Relaxed structures from a DFT study of As on Si's site next to C on Si's site in SiC (P63mc); 4H polytype

They can include metastable forms, forms that only their symmetry keeps from distorting, and reference structures, such as a clean host or a free molecule. Many lattices were held, and may come from another functional. Learned potentials proposed many of the starting structures, and made any amorphous part.

A supercell with the defect (1 As, 49 C and 46 Si atoms, charge +1), relaxed in r2SCAN:
96
Lattice="9.2337 5.3311 0 -9.2337 5.3311 0 0 5.3311 10.0772" pbc="T T T"
Si 1.5 2.629 0.011
Si -4.611 2.688 0.01
Si -1.495 2.664 0.015
Si -6.204 5.316 0.009
Si -3.077 5.334 0.002
Si 0.002 5.344 0.002
Si 3.051 5.319 0.008
As 6.209 5.322 0.011
Si -4.646 7.975 0.011
Si -1.503 8.029 0.015
Si 1.531 8.046 0.009
C 0.016 10.655 0.008
C 0.002 10.661 1.694
C -1.536 2.666 1.891
C 1.539 2.665 1.891
C -6.154 5.329 1.893
C -3.077 5.331 1.889
C 0.001 5.332 1.889
C 3.078 5.33 1.89
C 6.157 5.328 1.936
C -4.619 7.994 1.895
C -1.538 7.994 1.892
C 1.542 7.995 1.89
C 4.62 7.996 1.895
Si 0.005 1.759 2.479
Si -4.615 4.446 2.526
Si -1.536 4.446 2.521
Si 1.536 4.439 2.521
Si 4.596 4.429 2.539
Si -6.161 7.104 2.526
Si -3.076 7.105 2.525
Si 0.006 7.107 2.521
Si 3.078 7.109 2.525
Si 6.161 7.132 2.54
Si -1.499 9.767 2.494
Si 1.529 9.778 2.479
C -1.536 4.44 4.413
C 1.542 4.439 4.411
C -6.155 7.109 4.419
C -3.074 7.108 4.419
C 0.003 7.105 4.41
C 3.079 7.108 4.418
C 6.16 7.109 4.423
C -4.616 9.776 4.424
C -1.523 9.777 4.395
C 1.528 9.777 4.391
C 4.62 9.775 4.422
C 0.003 12.422 4.388
Si -3.07 5.333 5.042
Si 0.005 5.33 5.023
Si 3.071 5.334 5.049
Si -7.7 7.996 5.036
Si -4.616 7.996 5.04
Si -1.531 7.994 5.034
Si 1.536 7.996 5.036
Si 4.615 7.998 5.04
Si 7.708 7.996 5.035
Si -3.07 10.662 5.037
Si 0.005 10.663 5.037
Si 3.072 10.662 5.03
C 0.005 5.331 6.899
C -4.617 7.998 6.928
C -1.532 7.991 6.935
C 1.536 7.988 6.937
C 4.616 7.994 6.929
C -6.168 10.665 6.943
C -3.074 10.66 6.93
C 0.001 10.664 6.924
C 3.073 10.66 6.927
C -1.524 13.335 6.935
C 1.528 13.337 6.936
C 6.17 10.665 6.95
Si 6.157 8.876 7.533
Si 4.616 11.553 7.53
Si -1.495 6.208 7.553
Si 1.506 6.203 7.582
Si -6.158 8.886 7.558
Si -3.072 8.881 7.555
Si 0.004 8.892 7.557
Si 3.071 8.879 7.555
Si -4.624 11.547 7.555
Si -1.534 11.557 7.554
Si 1.534 11.561 7.554
Si 0.003 14.258 7.582
C 6.15 8.847 9.446
C 4.615 11.562 9.443
C -1.326 6.148 9.503
C 1.364 6.121 9.52
C -6.148 8.882 9.454
C -3.054 8.863 9.454
C 0.004 8.901 9.454
C 3.053 8.861 9.454
C -4.647 11.542 9.452
C -1.53 11.584 9.451
C 1.529 11.587 9.451
C 0.001 14.416 9.52

A supercell with the defect (1 As, 49 C and 46 Si atoms, charge +1), relaxed in HSE06:
96
Lattice="9.2337 5.3311 0 -9.2337 5.3311 0 0 5.3311 10.0772" pbc="T T T"
Si 1.499 2.627 0.01
Si -4.611 2.688 0.01
Si -1.494 2.662 0.014
Si -6.207 5.317 0.009
Si -3.077 5.334 0.001
Si 0.002 5.344 0.002
Si 3.052 5.32 0.007
As 6.212 5.322 0.01
Si -4.646 7.976 0.011
Si -1.502 8.031 0.015
Si 1.53 8.049 0.008
C 0.014 10.655 0.007
C 0.001 10.661 1.682
C -1.536 2.666 1.891
C 1.539 2.665 1.891
C -6.154 5.329 1.893
C -3.077 5.331 1.889
C 0.001 5.332 1.889
C 3.078 5.331 1.89
C 6.157 5.328 1.932
C -4.619 7.994 1.895
C -1.539 7.994 1.892
C 1.542 7.995 1.89
C 4.62 7.996 1.895
Si 0.005 1.757 2.477
Si -4.615 4.446 2.526
Si -1.536 4.446 2.521
Si 1.536 4.439 2.521
Si 4.596 4.429 2.538
Si -6.161 7.104 2.526
Si -3.076 7.105 2.525
Si 0.006 7.107 2.521
Si 3.077 7.11 2.525
Si 6.161 7.132 2.539
Si -1.498 9.768 2.492
Si 1.527 9.779 2.476
C -1.536 4.439 4.413
C 1.542 4.439 4.411
C -6.156 7.109 4.419
C -3.074 7.108 4.42
C 0.003 7.105 4.41
C 3.079 7.108 4.418
C 6.16 7.109 4.423
C -4.616 9.776 4.424
C -1.523 9.778 4.394
C 1.527 9.777 4.39
C 4.621 9.775 4.423
C 0.003 12.421 4.387
Si -3.07 5.332 5.043
Si 0.005 5.33 5.022
Si 3.071 5.334 5.049
Si -7.7 7.996 5.035
Si -4.616 7.996 5.04
Si -1.531 7.994 5.034
Si 1.536 7.996 5.036
Si 4.615 7.997 5.04
Si 7.708 7.995 5.035
Si -3.07 10.662 5.037
Si 0.005 10.663 5.037
Si 3.071 10.662 5.03
C 0.005 5.331 6.898
C -4.617 7.998 6.929
C -1.532 7.991 6.937
C 1.535 7.987 6.938
C 4.616 7.994 6.929
C -6.169 10.665 6.945
C -3.073 10.66 6.93
C 0.001 10.664 6.925
C 3.073 10.66 6.928
C -1.524 13.335 6.936
C 1.527 13.337 6.937
C 6.171 10.665 6.952
Si 6.158 8.876 7.534
Si 4.617 11.553 7.531
Si -1.494 6.207 7.555
Si 1.504 6.202 7.584
Si -6.159 8.886 7.558
Si -3.072 8.881 7.555
Si 0.004 8.892 7.558
Si 3.071 8.879 7.555
Si -4.624 11.547 7.555
Si -1.534 11.558 7.554
Si 1.534 11.561 7.554
Si 0.003 14.259 7.584
C 6.15 8.849 9.447
C 4.62 11.56 9.444
C -1.32 6.141 9.507
C 1.355 6.116 9.523
C -6.148 8.882 9.454
C -3.053 8.862 9.454
C 0.004 8.901 9.454
C 3.053 8.86 9.454
C -4.648 11.542 9.453
C -1.53 11.585 9.451
C 1.529 11.588 9.451
C 0.001 14.427 9.523

A supercell with the defect (1 As, 49 C and 46 Si atoms, charge +1), relaxed in PBEsol:
96
Lattice="9.2337 5.3311 0 -9.2337 5.3311 0 0 5.3311 10.0772" pbc="T T T"
Si 1.5 2.624 0.009
Si -4.612 2.688 0.01
Si -1.493 2.66 0.013
Si -6.209 5.318 0.008
Si -3.077 5.334 0.001
Si 0.002 5.344 0.002
Si 3.051 5.32 0.007
As 6.214 5.324 0.009
Si -4.646 7.975 0.011
Si -1.499 8.032 0.014
Si 1.527 8.05 0.007
C 0.015 10.655 0.006
C 0.002 10.661 1.673
C -1.536 2.666 1.892
C 1.539 2.664 1.891
C -6.154 5.33 1.893
C -3.077 5.331 1.889
C 0.001 5.332 1.889
C 3.078 5.331 1.89
C 6.157 5.328 1.938
C -4.618 7.994 1.896
C -1.538 7.994 1.893
C 1.542 7.995 1.89
C 4.62 7.996 1.896
Si 0.005 1.754 2.476
Si -4.615 4.446 2.527
Si -1.536 4.445 2.521
Si 1.537 4.438 2.521
Si 4.596 4.429 2.539
Si -6.161 7.104 2.527
Si -3.076 7.105 2.526
Si 0.006 7.107 2.521
Si 3.077 7.11 2.525
Si 6.161 7.132 2.54
Si -1.495 9.769 2.492
Si 1.525 9.78 2.476
C -1.536 4.439 4.413
C 1.543 4.439 4.411
C -6.156 7.109 4.42
C -3.074 7.108 4.42
C 0.003 7.105 4.41
C 3.079 7.108 4.418
C 6.161 7.109 4.424
C -4.616 9.777 4.425
C -1.522 9.778 4.394
C 1.527 9.777 4.388
C 4.621 9.776 4.423
C 0.003 12.42 4.386
Si -3.069 5.333 5.045
Si 0.005 5.33 5.022
Si 3.07 5.335 5.05
Si -7.701 7.996 5.036
Si -4.616 7.997 5.04
Si -1.531 7.995 5.035
Si 1.536 7.996 5.036
Si 4.615 7.998 5.04
Si 7.709 7.996 5.035
Si -3.069 10.662 5.037
Si 0.005 10.663 5.038
Si 3.071 10.662 5.03
C 0.005 5.33 6.897
C -4.617 7.999 6.928
C -1.532 7.991 6.936
C 1.535 7.987 6.938
C 4.616 7.994 6.929
C -6.169 10.666 6.945
C -3.073 10.66 6.93
C 0.001 10.664 6.925
C 3.072 10.659 6.927
C -1.522 13.335 6.936
C 1.526 13.337 6.937
C 6.172 10.666 6.953
Si 6.158 8.876 7.534
Si 4.615 11.553 7.53
Si -1.494 6.208 7.557
Si 1.505 6.203 7.586
Si -6.159 8.887 7.558
Si -3.073 8.881 7.555
Si 0.004 8.892 7.557
Si 3.071 8.879 7.555
Si -4.623 11.547 7.554
Si -1.534 11.557 7.554
Si 1.533 11.562 7.553
Si 0.002 14.259 7.587
C 6.15 8.845 9.446
C 4.616 11.562 9.442
C -1.31 6.14 9.508
C 1.348 6.113 9.526
C -6.149 8.882 9.453
C -3.053 8.861 9.454
C 0.005 8.901 9.453
C 3.051 8.859 9.454
C -4.649 11.541 9.452
C -1.531 11.586 9.451
C 1.529 11.59 9.451
C 0.001 14.435 9.526

A supercell with the defect (1 As, 49 C and 46 Si atoms, charge +1), relaxed in RPBE:
96
Lattice="9.2337 5.3311 0 -9.2337 5.3311 0 0 5.3311 10.0772" pbc="T T T"
Si 1.501 2.626 0.009
Si -4.612 2.689 0.01
Si -1.494 2.662 0.014
C -9.217 5.325 0.007
Si -6.207 5.318 0.008
Si -3.077 5.333 0
Si 0.002 5.344 0.001
Si 3.05 5.32 0.006
As 6.212 5.324 0.009
Si -4.646 7.974 0.011
Si -1.499 8.03 0.014
Si 1.528 8.048 0.007
C 0.002 10.661 1.681
C -1.536 2.666 1.892
C 1.539 2.664 1.891
C -6.154 5.33 1.893
C -3.077 5.331 1.889
C 0.001 5.332 1.889
C 3.078 5.331 1.89
C 6.157 5.329 1.943
C -4.618 7.994 1.896
C -1.539 7.994 1.893
C 1.542 7.995 1.89
C 4.62 7.996 1.896
Si 0.005 1.755 2.478
Si -4.615 4.446 2.527
Si -1.536 4.445 2.522
Si 1.537 4.438 2.521
Si 4.595 4.429 2.54
Si -6.161 7.104 2.527
Si -3.076 7.105 2.526
Si 0.006 7.107 2.521
Si 3.077 7.11 2.525
Si 6.161 7.133 2.542
Si -1.495 9.768 2.495
Si 1.526 9.78 2.478
C -1.536 4.439 4.413
C 1.543 4.439 4.411
C -6.156 7.109 4.419
C -3.074 7.108 4.42
C 0.003 7.105 4.41
C 3.078 7.108 4.417
C 6.161 7.11 4.425
C -4.616 9.776 4.425
C -1.523 9.777 4.395
C 1.527 9.776 4.389
C 4.621 9.776 4.423
C 0.003 12.421 4.386
Si -3.07 5.333 5.044
Si 0.005 5.33 5.022
Si 3.07 5.335 5.05
Si -7.701 7.996 5.036
Si -4.616 7.996 5.04
Si -1.531 7.995 5.035
Si 1.536 7.996 5.036
Si 4.615 7.998 5.04
Si 7.709 7.995 5.035
Si -3.07 10.662 5.037
Si 0.005 10.662 5.038
Si 3.071 10.662 5.029
C 0.006 5.33 6.897
C -4.617 7.999 6.928
C -1.532 7.991 6.936
C 1.536 7.987 6.938
C 4.616 7.994 6.929
C -6.169 10.666 6.945
C -3.073 10.66 6.93
C 0.001 10.664 6.925
C 3.072 10.659 6.927
C -1.522 13.335 6.936
C 1.527 13.337 6.937
C 6.171 10.666 6.953
Si 6.158 8.875 7.533
Si 4.615 11.554 7.529
Si -1.494 6.208 7.555
Si 1.506 6.203 7.585
Si -6.159 8.887 7.558
Si -3.073 8.881 7.555
Si 0.004 8.891 7.557
Si 3.071 8.879 7.555
Si -4.623 11.547 7.555
Si -1.534 11.557 7.554
Si 1.533 11.561 7.554
Si 0.003 14.258 7.586
C 6.15 8.84 9.444
C 4.609 11.565 9.44
C -1.312 6.146 9.504
C 1.356 6.117 9.523
C -6.149 8.883 9.453
C -3.053 8.862 9.454
C 0.006 8.902 9.453
C 3.052 8.86 9.454
C -4.648 11.54 9.452
C -1.531 11.584 9.451
C 1.528 11.589 9.45
C 0.001 14.427 9.522
